Relaxed point defects in Ag5BiO4 (P21/c)

Each is one defect in a periodic cell, named by the atoms that it adds and removes. Nearby atoms may have rearranged, and its site needn't be the most stable one. Unless it was free, the lattice is the bulk crystal's, which may come from another functional.

O in place of one Bi atom (Ag40Bi7O33, charge -4, atomic moments summing to 0.9 μB), loosely relaxed in r2SCAN:
80
Lattice="5.9024 -8.885 -0.0007 5.9024 8.885 -0.0007 0.3247 0 12.5687" pbc="T T T"
Ag 5.881 8.846 0.054
O 6.153 -3.846 0.718
O 8.758 -1.245 0.789
O 2.948 -1.193 0.873
Ag 5.491 -5.734 1.16
Ag 4.564 -2.566 1.232
O 4.999 0.806 1.382
Bi 2.89 1.1 1.533
O 10.736 1.157 1.509
O 3.712 3.145 1.542
Bi 8.566 0.9 1.639
O 8.212 3.134 1.586
Ag 5.975 3.169 1.575
Ag 7.305 6.558 1.643
Ag 10.251 -2.327 1.722
Ag 7.261 -2.482 2.194
O 5.838 5.416 2.56
Ag 5.758 -0.149 3.08
Ag 11.689 0.002 3.114
Ag 2.912 4.258 3.109
Ag 8.923 4.393 3.124
O 3.185 0.935 3.797
O 9.022 0.674 3.893
O 7.647 -3.42 4.254
Ag 3.361 -1.128 4.418
O 2.997 -3.172 4.723
Ag 8.522 -1.512 4.727
O 0.825 -1.021 4.697
Ag 10.401 2.01 4.716
Ag 1.662 2.084 4.722
Ag 4.6 2.196 4.669
O 6.498 -0.911 4.794
Ag 7.57 1.953 4.789
Bi 6.296 5.717 4.82
O 10.185 -2.638 5.428
O 5.995 -5.752 5.548
O 6.119 3.261 5.576
Ag 8.809 -4.271 6.156
Ag 9.04 4.301 6.296
Ag 0.245 0.093 6.371
Ag 5.956 0.139 6.439
O 6.439 5.631 7.174
O 6.187 -3.267 7.334
O 7.982 -5.635 7.742
Bi 5.817 -5.42 7.697
Bi 5.865 3.469 7.797
Ag 4.765 6.85 7.811
Ag 7.708 -2.033 7.915
O 8.016 3.135 7.87
O 5.482 -7.658 7.994
Ag 1.875 -1.958 7.991
Ag 4.72 -1.997 7.984
O 5.421 1.313 8.074
Ag 8.881 1.196 8.193
Ag 2.904 1.314 8.192
O 9.2 -0.842 8.795
O 3.282 -0.711 8.866
Ag 8.828 -4.382 9.29
Ag 8.865 4.477 9.345
Ag 0.419 0.079 9.527
Ag 6.388 0.077 9.487
O 6.006 -5.355 10.063
O 6.111 3.635 10.11
Ag 6.365 5.693 10.741
O 9.689 -3.218 10.835
Ag 6.477 -3.385 10.893
O 7.274 -1.3 10.925
Ag 4.609 2.364 10.86
Ag 7.492 -6.466 11.011
O 3.624 -3.222 10.956
Ag 7.493 2.369 11.038
Ag 10.46 2.356 11.001
O 1.283 -1.189 11.09
Bi 3.453 -1.057 11.114
Bi 9.406 -1.071 11.055
O 3.113 1.222 11.783
O 8.962 1.159 11.88
Ag 6.288 -0.301 12.488
Ag 8.97 4.422 12.546
Ag 3.68 4.472 12.535

Ag in place of one O atom (Ag41Bi8O31, charge +1), loosely relaxed in r2SCAN:
80
Lattice="5.9024 -8.885 -0.0007 5.9024 8.885 -0.0007 0.3247 0 12.5687" pbc="T T T"
Ag 5.855 -8.798 0.017
O 8.943 -1.25 0.658
O 2.987 -1.182 0.856
Ag 7.421 -2.448 1.434
Bi 2.727 1.101 1.547
O 4.889 1.171 1.45
O 10.792 1.281 1.513
O 2.496 3.271 1.536
Bi 8.629 1.037 1.562
Ag 4.508 6.493 1.556
Ag 5.596 -5.575 1.733
Ag 4.489 -2.349 1.652
Ag 7.379 6.55 1.68
O 8.172 3.142 1.814
Ag 5.693 3.177 1.878
O 5.966 -3.587 2.419
O 5.93 5.278 2.478
Ag 5.731 -0.053 3.051
Ag 11.644 -0.021 3.07
Ag 3.24 4.403 3.171
Ag 3.187 -4.518 3.255
O 8.94 0.816 3.822
O 3.026 0.877 3.771
Ag 3.199 -1.231 4.395
Ag 9.164 -1.242 4.428
O 6.561 -1.197 4.615
O 6.609 7.7 4.621
Bi 6.227 -3.356 4.728
Ag 7.483 2.031 4.717
Ag 1.576 2.076 4.707
Ag 4.493 2.091 4.657
Ag 10.372 2.053 4.722
Bi 6.258 5.524 4.744
O 4.063 -3.223 4.783
O 4.088 5.662 4.769
O 5.962 -5.632 5.545
O 5.991 3.255 5.52
Ag 6.018 0.011 6.235
Ag 3.121 4.436 6.231
Ag 0.213 0.028 6.259
Ag 3.146 -4.372 6.371
O 6.15 -3.184 7.007
O 6.213 5.694 7.042
O 8.066 -5.643 7.734
Bi 5.905 -5.47 7.8
Ag 7.692 -2.012 7.775
Ag 10.59 -1.979 7.797
Bi 5.94 3.413 7.803
O 5.583 -7.632 7.875
Ag 1.785 -2.043 7.937
Ag 4.674 -2.016 7.921
O 5.51 1.234 7.859
O 8.103 3.319 7.882
Ag 8.895 1.31 8.142
Ag 3.049 1.277 8.158
O 9.117 -0.776 8.679
O 3.22 -0.802 8.836
Ag 9.053 -4.416 9.242
Ag 6.354 0.036 9.393
Ag 0.433 0.099 9.458
Ag 8.812 4.58 9.78
O 6.257 -5.197 10.137
O 6.097 3.517 10.103
Ag 6.846 -3.187 10.533
O 9.75 -3.209 10.835
Ag 6.282 5.639 10.763
Ag 7.663 -6.549 10.898
Ag 4.657 2.244 10.893
Ag 7.545 2.199 10.874
Ag 4.75 -6.529 10.97
O 7.263 -1.155 10.99
Bi 9.44 -1.009 10.977
O 1.175 -1.153 11.078
Bi 3.32 -1.105 11.101
O 3.174 0.997 11.694
O 9.105 1.184 11.793
Ag 4.619 -3.928 11.929
Ag 6.212 -0.022 12.515
Ag 3.369 4.432 12.461
Ag 8.055 4.33 12.566

Ag in place of one O atom (Ag41Bi8O31, charge +3), loosely relaxed in r2SCAN:
80
Lattice="5.9024 -8.885 -0.0007 5.9024 8.885 -0.0007 0.3247 0 12.5687" pbc="T T T"
Ag 11.759 0.037 0.107
O 3.021 -1.276 0.705
O 8.999 -1.189 0.667
Ag 4.555 -2.488 1.411
Ag 7.511 -2.416 1.489
O 4.919 1.152 1.488
O 2.602 3.237 1.528
Bi 2.77 1.091 1.562
Bi 8.664 1.074 1.596
O 10.835 1.269 1.599
Ag 4.556 6.543 1.582
Ag 7.447 6.482 1.628
O 8.265 3.22 1.662
Ag 5.689 -5.627 1.88
Ag 5.799 3.164 1.882
O 6.028 -3.588 2.385
O 5.968 5.295 2.47
Ag 5.715 -0.112 3.067
Ag 3.199 -4.496 3.197
Ag 11.65 -0.032 3.168
Ag 3.26 4.399 3.179
O 2.904 0.863 3.745
O 8.897 0.836 3.843
Ag 3.166 -1.232 4.389
Ag 9.138 -1.231 4.436
O 6.537 -1.238 4.641
Ag 4.388 2.037 4.642
Ag 7.39 -6.816 4.744
Bi 6.178 -3.374 4.729
Ag 7.394 2.007 4.706
Bi 6.212 5.508 4.749
O 6.586 7.672 4.717
O 4.021 -3.221 4.752
Ag 10.315 2.041 4.81
O 4.046 5.665 4.78
O 5.871 3.208 5.494
O 5.902 -5.65 5.678
Ag 8.965 4.395 6.226
Ag 6.06 -8.875 6.336
Ag 8.969 -4.418 6.278
Ag 5.969 -0.049 6.261
O 6.076 -3.215 7.039
O 6.188 5.587 7.081
O 7.978 3.109 7.647
Bi 5.832 3.312 7.72
Ag 7.626 -2.067 7.835
Ag 10.553 -2.09 7.823
O 5.541 -7.617 7.93
O 8.045 -5.592 7.857
Bi 5.891 -5.456 7.859
Ag 1.716 -2.044 7.901
Ag 4.604 -2.032 7.928
O 5.425 1.137 7.897
Ag 8.798 1.135 7.962
Ag 2.988 1.289 8.167
O 9.105 -0.864 8.694
O 3.137 -0.808 8.834
Ag 9.055 -4.37 9.344
Ag 8.611 4.485 9.315
Ag 6.381 0.041 9.438
Ag 0.377 0.115 9.502
O 6.157 3.571 10.065
O 6.151 -4.989 10.422
Ag 4.665 -3.376 10.797
Ag 4.693 2.26 10.826
Ag 6.388 5.57 10.825
O 9.888 -3.167 10.896
Ag 7.606 2.328 10.912
Ag 7.593 -6.466 10.98
O 7.339 -1.049 11.047
Bi 9.499 -0.918 10.981
O 1.097 -1.218 11.101
Bi 3.214 -1.073 11.054
Ag 4.68 -6.264 11.175
Ag 7.248 -3.24 11.28
O 3.167 0.988 11.555
O 9.151 1.275 11.804
Ag 8.589 4.444 12.431
Ag 3.587 4.411 12.512
Ag 6.265 0.023 12.553

Ag in place of one O atom (Ag41Bi8O31, charge -1), loosely relaxed in r2SCAN:
80
Lattice="5.9024 -8.885 -0.0007 5.9024 8.885 -0.0007 0.3247 0 12.5687" pbc="T T T"
Ag 3.328 4.359 0.029
Ag 5.82 -8.708 0.071
O 8.946 -1.167 0.785
Ag 5.759 -5.383 0.879
Ag 4.688 -2.803 0.879
O 3.051 -1.257 0.861
O 4.946 1.091 1.454
Bi 2.789 0.987 1.602
Bi 8.672 1.146 1.565
O 10.82 1.403 1.569
O 2.724 3.165 1.616
O 8.274 3.298 1.647
Ag 7.462 6.418 1.625
Ag 4.543 6.548 1.612
Ag 5.816 3.146 1.735
Ag 7.482 -2.346 1.781
O 5.941 5.252 2.464
O 5.992 -3.574 2.638
Ag 5.78 -0.099 3.047
Ag 3.328 -4.414 3.122
Ag 11.651 0.036 3.061
Ag 3.276 4.379 3.242
O 3.044 0.785 3.849
O 8.944 0.844 3.836
Ag 9.122 -1.24 4.417
Ag 3.217 -1.282 4.5
Ag 4.499 2.042 4.648
O 6.562 7.704 4.594
O 6.584 -1.159 4.666
Ag 7.477 2.034 4.727
Ag 1.609 2.052 4.716
Ag 10.376 2.095 4.695
Bi 6.266 5.527 4.728
O 4.059 -3.255 4.83
Bi 6.238 -3.35 4.778
O 4.096 5.682 4.792
O 5.999 -5.626 5.468
O 5.958 3.256 5.463
Ag 6.065 -8.862 6.233
Ag 8.972 -4.354 6.29
Ag 6.008 -0.001 6.299
Ag 8.966 4.405 6.3
O 6.178 5.683 7.024
O 6.075 -3.159 7.201
O 7.919 3.189 7.735
O 7.986 -5.574 7.752
Bi 5.798 -5.469 7.777
Ag 10.554 -2 7.794
Bi 5.767 3.367 7.756
O 5.555 -7.652 7.852
Ag 1.717 -1.982 7.892
Ag 7.651 -2.024 7.924
O 5.432 1.2 7.91
Ag 4.596 -1.986 8.043
Ag 8.77 1.242 8.109
Ag 2.904 1.337 8.187
O 9.141 -0.783 8.736
O 3.115 -0.724 8.827
Ag 8.87 -4.376 9.369
Ag 6.317 0.018 9.469
Ag 0.351 0.124 9.492
Ag 8.412 4.589 9.527
O 6.172 -5.29 9.96
O 6.022 3.456 10.016
Ag 4.761 -3.543 10.686
O 9.748 -3.228 10.945
Ag 4.6 2.208 10.863
Ag 7.499 2.244 10.925
Ag 7.573 -6.459 11.019
Ag 4.672 -6.447 10.981
O 7.309 -1.186 10.998
Bi 9.438 -0.987 11.045
O 1.053 -1.104 11.135
Bi 3.208 -1.078 11.134
Ag 6.253 5.485 11.205
Ag 7.186 -3.415 11.775
O 3.118 1.063 11.796
O 9.077 1.201 11.82
Ag 8.717 4.442 12.318
Ag 6.23 -0.127 12.524

Ag in place of one O atom (Ag41Bi8O31, charge -3), loosely relaxed in r2SCAN:
80
Lattice="5.9024 -8.885 -0.0007 5.9024 8.885 -0.0007 0.3247 0 12.5687" pbc="T T T"
Ag 5.78 -8.644 0.078
Ag 5.525 -5.36 0.806
Ag 4.675 -2.754 0.839
O 8.989 -1.247 0.76
O 3.155 -1.162 1.024
Ag 5.916 3.385 0.979
O 5.003 1.153 1.429
Bi 2.85 1.032 1.554
Bi 8.662 1.101 1.614
O 10.811 1.409 1.616
O 2.876 3.237 1.635
Ag 4.634 6.516 1.591
Ag 1.638 -2.388 1.749
Ag 7.514 -2.409 1.731
O 8.344 3.202 1.793
O 5.986 -3.574 2.582
O 6.01 5.279 2.57
Ag 5.809 -0.075 2.991
Ag 11.705 0.03 3.059
Ag 3.366 -4.432 3.19
Ag 3.366 4.439 3.269
O 3.061 0.777 3.805
O 8.983 0.827 3.874
Ag 3.265 -1.295 4.432
Ag 9.222 -1.215 4.472
O 6.605 -1.143 4.606
Ag 4.515 2.039 4.592
O 6.634 7.723 4.608
Bi 6.321 -3.335 4.722
Ag 7.508 2.045 4.721
Ag 1.637 2.05 4.681
Ag 10.414 2.116 4.686
O 4.136 -3.239 4.84
Bi 6.361 5.526 4.756
O 4.183 5.731 4.832
O 6.048 -5.599 5.432
O 5.961 3.283 5.355
Ag 6.043 -8.847 6.208
Ag 9.029 -4.326 6.274
Ag 5.994 -0.03 6.259
Ag 9.001 4.454 6.343
O 6.187 -3.116 7.069
O 6.209 5.683 7.086
O 7.883 3.128 7.638
O 5.445 -7.585 7.747
O 8.046 -5.568 7.711
Bi 5.848 -5.405 7.744
Bi 5.754 3.328 7.699
Ag 10.566 -2.012 7.815
Ag 7.671 -1.97 7.86
O 5.444 1.156 7.878
Ag 1.693 -1.873 7.964
Ag 8.728 1.232 8.104
Ag 4.391 -2.513 8.221
Ag 2.856 1.367 8.282
O 9.14 -0.776 8.729
O 3.095 -0.606 8.972
Ag 8.901 -4.378 9.33
Ag 6.126 -8.674 9.405
Ag 6.252 -0.027 9.459
Ag 8.366 4.657 9.475
O 6.229 -5.401 9.949
O 6.044 3.496 9.889
Ag 4.724 -3.651 10.717
Ag 4.668 2.213 10.835
Ag 4.648 -6.488 10.922
O 9.729 -3.198 10.875
Ag 7.498 2.319 10.944
Ag 7.636 -6.528 11.008
O 7.259 -1.209 10.993
Bi 9.397 -0.989 11.043
Bi 3.015 -1.17 11.13
O 6.754 7.894 11.057
Ag 6.242 5.433 11.51
Ag 7.165 -3.478 11.749
O 3.198 1.004 11.75
O 9.061 1.224 11.853
Ag 8.653 4.481 12.439
Ag 6.211 -0.099 12.496
Ag 3.674 4.383 12.546

Ag in place of one O atom (Ag41Bi8O31, charge +2, atomic moments summing to 0.8 μB), loosely relaxed in r2SCAN:
80
Lattice="5.9024 -8.885 -0.0007 5.9024 8.885 -0.0007 0.3247 0 12.5687" pbc="T T T"
Ag 11.758 0.066 0.012
Ag 7.679 4.369 0.007
O 8.954 -1.219 0.655
O 3 -1.208 0.826
Ag 7.439 -2.423 1.436
O 4.905 1.173 1.446
Bi 2.743 1.103 1.543
O 10.817 1.292 1.501
O 2.506 3.266 1.525
Bi 8.652 1.06 1.555
Ag 4.509 6.505 1.554
Ag 5.626 -5.571 1.747
Ag 4.5 -2.344 1.659
Ag 7.387 6.566 1.698
O 8.237 3.188 1.756
Ag 5.714 3.175 1.889
O 5.984 -3.575 2.406
O 5.933 5.285 2.469
Ag 5.739 -0.046 3.053
Ag 11.653 -0.01 3.073
Ag 3.239 4.404 3.165
Ag 3.195 -4.512 3.263
O 3.016 0.885 3.75
O 8.943 0.827 3.807
Ag 3.195 -1.223 4.387
Ag 9.157 -1.238 4.415
O 6.554 -1.194 4.62
O 6.606 7.7 4.623
Bi 6.221 -3.348 4.732
Ag 7.481 2.028 4.71
Ag 1.57 2.078 4.704
Ag 4.485 2.09 4.658
Ag 10.37 2.052 4.734
Bi 6.244 5.526 4.743
O 4.057 -3.214 4.784
O 4.075 5.66 4.768
O 5.991 3.245 5.526
O 5.962 -5.636 5.568
Ag 6.013 0.011 6.242
Ag 3.117 4.435 6.243
Ag 0.208 0.026 6.262
Ag 3.142 -4.377 6.364
O 6.145 -3.19 7.006
O 6.218 5.684 7.05
O 8.07 -5.639 7.766
Bi 5.914 -5.472 7.791
Ag 7.686 -2.02 7.781
Ag 10.588 -1.993 7.798
Bi 5.944 3.408 7.785
O 5.582 -7.631 7.879
Ag 1.793 -2.04 7.925
Ag 4.676 -2.012 7.917
O 5.508 1.229 7.87
O 8.108 3.313 7.885
Ag 8.895 1.297 8.124
Ag 3.051 1.276 8.181
O 9.118 -0.787 8.675
O 3.222 -0.81 8.852
Ag 9.037 -4.416 9.276
Ag 6.369 0.046 9.398
Ag 0.422 0.084 9.457
Ag 8.827 4.585 9.75
O 6.077 3.547 10.117
O 6.198 -5.181 10.201
Ag 6.807 -3.175 10.567
Ag 6.284 5.617 10.745
O 9.78 -3.206 10.84
Ag 7.638 -6.563 10.904
Ag 4.707 -6.523 10.937
Ag 4.643 2.225 10.869
Ag 7.542 2.249 10.873
O 7.264 -1.151 10.989
Bi 9.441 -1.006 10.965
O 1.142 -1.214 11.071
Bi 3.286 -1.141 11.089
O 3.165 0.938 11.63
O 9.09 1.205 11.77
Ag 4.664 -4.026 12.046
Ag 6.227 -0.017 12.516
Ag 3.375 4.43 12.455

Ag in place of one O atom (Ag41Bi8O31, charge -4, atomic moments summing to 0.7 μB), relaxed in r2SCAN:
80
Lattice="5.9024 -8.885 -0.0007 5.9024 8.885 -0.0007 0.3247 0 12.5687" pbc="T T T"
Ag 5.889 0.022 0.01
Ag 5.843 -8.704 0.089
Ag 3.529 4.331 0.142
Ag 4.744 -2.918 0.756
O 9.011 -1.193 0.753
Ag 6.016 -5.389 0.873
Ag 5.984 3.393 0.947
O 3.217 -1.254 0.974
Bi 2.812 0.963 1.55
Bi 8.69 1.133 1.568
O 4.957 1.202 1.562
O 10.843 1.393 1.605
Ag 4.646 6.537 1.585
Ag 1.688 -2.423 1.745
Ag 7.511 -2.327 1.723
O 2.341 3.134 1.685
O 8.336 3.245 1.744
O 5.976 -3.442 2.622
O 6.042 5.302 2.572
Ag 5.784 -0.076 3.074
Ag 11.677 0.019 3.068
Ag 3.265 4.384 3.126
Ag 3.404 -4.419 3.153
O 2.981 0.762 3.823
O 8.93 0.803 3.862
Ag 9.163 -1.276 4.377
Ag 3.238 -1.29 4.467
Ag 4.434 2.037 4.6
O 6.579 7.703 4.613
O 6.599 -1.146 4.695
Ag 7.451 2.015 4.717
Ag 1.553 2.057 4.66
Ag 10.343 2.087 4.695
Bi 6.319 5.502 4.736
O 4.138 5.659 4.719
Bi 6.304 -3.332 4.763
O 4.124 -3.224 4.846
O 5.907 3.268 5.338
O 5.955 -5.604 5.433
Ag 9.002 -4.422 6.153
Ag 11.94 0.021 6.226
Ag 3.087 -4.394 6.337
Ag 5.948 -0.017 6.321
O 6.181 -3.167 7.098
O 6.118 5.7 7.085
O 8.022 -5.623 7.616
O 7.862 3.158 7.569
Bi 5.733 3.372 7.71
O 5.485 -7.644 7.816
Bi 5.836 -5.467 7.762
Ag 10.502 -1.978 7.829
Ag 7.618 -1.952 7.9
Ag 1.673 -1.904 7.921
O 5.388 1.197 7.911
Ag 8.693 1.275 8.055
Ag 4.411 -2.464 8.207
Ag 2.866 1.329 8.227
O 9.089 -0.711 8.716
O 3.085 -0.658 8.92
Ag 8.823 -4.365 9.219
Ag 6.209 -8.74 9.479
Ag 6.214 0.049 9.5
Ag 8.347 4.722 9.512
O 6.158 3.6 9.841
O 6.336 -5.435 9.927
Ag 4.824 -3.691 10.687
O 9.401 -3.151 10.831
Ag 7.587 2.34 10.88
Ag 4.819 -6.477 11.046
O 7.255 -1.04 11.043
Bi 9.4 -0.966 11.01
Ag 1.854 2.307 10.958
Ag 4.791 2.328 10.959
Bi 3.172 -1.203 11.127
O 6.887 7.794 11.117
Ag 6.166 5.446 11.616
Ag 7.272 -3.43 11.731
O 3.294 0.994 11.762
O 9.139 1.277 11.853
Ag 8.679 4.51 12.37

Ag in place of one Bi atom (Ag41Bi7O32, charge -2), relaxed in r2SCAN:
80
Lattice="5.9024 -8.885 -0.0007 5.9024 8.885 -0.0007 0.3247 0 12.5687" pbc="T T T"
Ag 5.92 -0.054 0.041
Ag 2.951 4.426 0.019
O 3.105 -1.263 0.713
O 8.949 -1.22 0.761
O 10.848 1.228 1.446
O 4.933 1.168 1.523
Ag 7.466 6.454 1.528
Ag 4.592 -2.439 1.622
Ag 7.477 -2.426 1.637
Bi 2.772 1.002 1.561
Bi 8.675 1.082 1.559
O 2.468 3.158 1.625
O 8.334 3.231 1.587
Ag 4.538 6.477 1.58
Ag 5.728 -5.661 1.864
Ag 5.724 3.178 1.865
O 5.994 5.252 2.419
O 6.053 -3.657 2.467
Ag 5.839 -0.101 3.093
Ag 11.616 -0.045 3.05
Ag 3.177 -4.485 3.192
Ag 3.126 4.367 3.24
O 3.064 0.762 3.837
O 9.069 0.946 3.795
Ag 3.335 -1.269 4.417
Ag 9.101 -1.238 4.386
Ag 4.603 -6.667 4.634
O 6.802 -1.138 4.621
Ag 4.524 2.006 4.691
Ag 7.545 2.058 4.734
Bi 6.213 5.521 4.733
O 4.057 5.635 4.746
O 6.423 7.691 4.656
Ag 6.317 -3.368 4.777
O 3.777 -3.27 4.789
Ag 1.649 2.002 4.756
O 6.138 -5.595 5.542
O 5.981 3.215 5.55
Ag 8.84 -4.364 6.217
Ag 6.163 -0.03 6.249
Ag 11.876 0.027 6.289
Ag 8.92 4.439 6.31
O 6.134 5.631 7.039
O 6.211 -3.281 7.176
Bi 5.87 -5.432 7.746
O 8.041 -5.643 7.797
Ag 1.737 -2.048 7.834
Ag 4.674 -2.035 7.816
O 7.986 3.225 7.822
Bi 5.819 3.353 7.8
O 5.504 -7.662 7.943
Ag 7.672 -2.047 7.899
Ag 10.558 -2.038 7.864
O 5.54 1.177 7.878
Ag 2.941 1.242 8.103
Ag 8.928 1.276 8.158
O 3.191 -0.824 8.707
O 9.119 -0.817 8.77
Ag 8.86 4.517 9.346
Ag 8.874 -4.369 9.36
Ag 0.461 0.062 9.483
Ag 6.379 0.065 9.471
O 6.142 -5.275 10.082
O 6.121 3.603 10.121
Ag 6.368 -3.193 10.682
Ag 6.36 5.684 10.7
O 3.815 -3.22 10.904
Ag 4.677 -6.478 10.965
Ag 7.586 -6.495 10.97
O 9.71 -3.237 10.953
O 1.323 -1.218 11.049
Bi 3.491 -1.061 11.003
Bi 9.377 -1.063 11.049
Ag 4.67 2.404 11.029
Ag 7.583 2.387 10.981
O 7.214 -1.198 11.06
O 3.161 1.196 11.831
O 9.08 1.211 11.806
Ag 3.314 -4.44 12.541
Ag 0.345 -0.006 12.548

Ag in place of one Bi atom (Ag41Bi7O32, charge -1, atomic moments summing to 1 μB), relaxed in r2SCAN:
80
Lattice="5.9024 -8.885 -0.0007 5.9024 8.885 -0.0007 0.3247 0 12.5687" pbc="T T T"
Ag 8.825 -4.466 0.03
Ag 5.921 -0.051 0.047
O 3.164 -1.282 0.728
O 8.93 -1.232 0.768
Bi 8.69 1.086 1.541
O 4.956 1.169 1.549
O 10.858 1.255 1.456
Ag 7.492 6.46 1.523
Bi 2.791 0.991 1.56
O 2.432 3.149 1.633
O 8.354 3.234 1.572
Ag 4.55 6.482 1.561
Ag 4.618 -2.451 1.725
Ag 7.498 -2.418 1.739
Ag 5.733 3.189 1.863
Ag 5.769 -5.654 2.007
O 6.008 5.267 2.409
O 6.095 -3.631 2.685
Ag 11.632 -0.032 3.039
Ag 5.83 -0.135 3.118
Ag 3.144 -4.49 3.191
Ag 3.182 4.342 3.216
O 9.027 0.909 3.819
O 3.046 0.785 3.852
Ag 3.285 -1.243 4.438
Ag 9.144 -1.224 4.403
Ag 4.561 -6.669 4.631
O 6.776 -1.278 4.626
O 6.415 7.696 4.648
Ag 4.516 2.006 4.703
Ag 7.521 2.045 4.729
Ag 1.616 2.062 4.705
Bi 6.211 5.528 4.728
O 4.048 5.633 4.734
O 3.705 -3.257 4.79
Ag 6.199 -3.345 4.843
O 6.093 -5.511 5.465
O 5.983 3.208 5.547
Ag 8.916 -4.398 6.221
Ag 6.156 -0.06 6.22
Ag 11.881 0.045 6.264
Ag 8.893 4.432 6.32
O 6.236 -3.228 7.019
O 6.139 5.626 7.037
Bi 5.883 -5.434 7.727
O 8.047 -5.644 7.765
Ag 1.74 -2.05 7.836
Ag 4.673 -2.027 7.753
Ag 7.693 -2.028 7.849
O 5.568 1.162 7.848
O 7.998 3.213 7.837
Bi 5.832 3.342 7.807
O 5.524 -7.623 7.902
Ag 10.577 -2.037 7.871
Ag 2.955 1.235 8.102
Ag 8.914 1.261 8.182
O 3.21 -0.838 8.701
O 9.13 -0.826 8.772
Ag 8.87 -4.374 9.346
Ag 8.858 4.516 9.356
Ag 0.464 0.081 9.46
Ag 6.372 0.054 9.464
O 6.143 -5.278 10.037
O 6.12 3.599 10.123
Ag 6.358 -3.191 10.633
Ag 6.345 5.688 10.697
Ag 4.676 -6.482 10.934
O 3.833 -3.221 10.897
Ag 7.585 -6.497 10.952
O 9.679 -3.256 10.96
O 1.314 -1.209 11.04
Bi 3.486 -1.063 11.003
Ag 4.666 2.405 11.031
Ag 7.583 2.381 10.986
O 7.195 -1.206 11.06
Bi 9.363 -1.083 11.057
O 3.158 1.199 11.835
O 9.092 1.208 11.808
Ag 3.336 -4.434 12.536
Ag 0.344 0.017 12.54

Ag in place of one Bi atom (Ag41Bi7O32, charge -3, atomic moments summing to 0.8 μB), relaxed in r2SCAN:
80
Lattice="5.9024 -8.885 -0.0007 5.9024 8.885 -0.0007 0.3247 0 12.5687" pbc="T T T"
Ag 8.841 -4.457 0.018
Ag 5.917 -0.065 0.043
O 3.092 -1.267 0.696
O 8.978 -1.221 0.738
O 10.833 1.211 1.437
O 4.911 1.18 1.5
Ag 7.469 6.442 1.516
Ag 4.592 -2.432 1.625
Ag 7.485 -2.404 1.649
Bi 2.752 1.002 1.572
Bi 8.66 1.07 1.559
O 2.451 3.152 1.616
O 8.322 3.221 1.579
Ag 4.544 6.467 1.584
Ag 5.699 3.183 1.841
Ag 5.726 -5.672 1.867
O 6.005 5.243 2.415
O 6.056 -3.664 2.456
Ag 11.598 -0.052 3.048
Ag 5.829 -0.111 3.082
Ag 3.206 -4.506 3.184
Ag 3.098 4.362 3.261
O 3.085 0.757 3.84
O 9.068 0.938 3.785
Ag 3.371 -1.284 4.414
Ag 9.066 -1.274 4.355
Ag 4.603 -6.668 4.633
O 6.785 -1.134 4.642
O 6.446 7.701 4.647
Ag 4.54 2.038 4.667
Ag 7.558 2.059 4.739
Bi 6.245 5.526 4.728
O 4.104 5.633 4.747
Ag 6.37 -3.385 4.767
O 3.802 -3.295 4.788
Ag 1.661 1.999 4.762
O 6.139 -5.605 5.564
O 6.004 3.223 5.562
Ag 8.823 -4.346 6.216
Ag 6.161 -0.01 6.267
Ag 11.88 0.03 6.279
Ag 8.94 4.431 6.319
O 6.157 5.642 7.035
O 6.199 -3.287 7.179
O 8.031 -5.645 7.823
Bi 5.859 -5.43 7.757
Ag 1.75 -2.034 7.828
Ag 4.665 -2.032 7.802
Ag 10.551 -2.038 7.834
O 7.983 3.238 7.84
Bi 5.817 3.376 7.801
O 5.49 -7.672 7.94
Ag 7.669 -2.047 7.885
O 5.539 1.204 7.902
Ag 2.933 1.258 8.138
Ag 8.922 1.286 8.163
O 3.195 -0.808 8.71
O 9.118 -0.812 8.757
Ag 8.871 -4.361 9.364
Ag 8.859 4.528 9.357
Ag 0.46 0.064 9.479
Ag 6.379 0.068 9.479
O 6.127 -5.269 10.104
O 6.105 3.605 10.126
Ag 6.375 -3.196 10.706
Ag 6.351 5.688 10.708
O 3.826 -3.213 10.908
Ag 4.669 -6.49 10.976
Ag 7.573 -6.486 10.988
O 9.719 -3.234 10.953
O 1.328 -1.217 11.041
Bi 9.391 -1.056 11.036
Bi 3.498 -1.05 11.006
Ag 4.659 2.397 11.043
Ag 7.567 2.389 10.985
O 7.227 -1.205 11.056
O 3.14 1.183 11.828
O 9.059 1.197 11.791
Ag 3.315 -4.447 12.538
Ag 0.336 -0.007 12.536
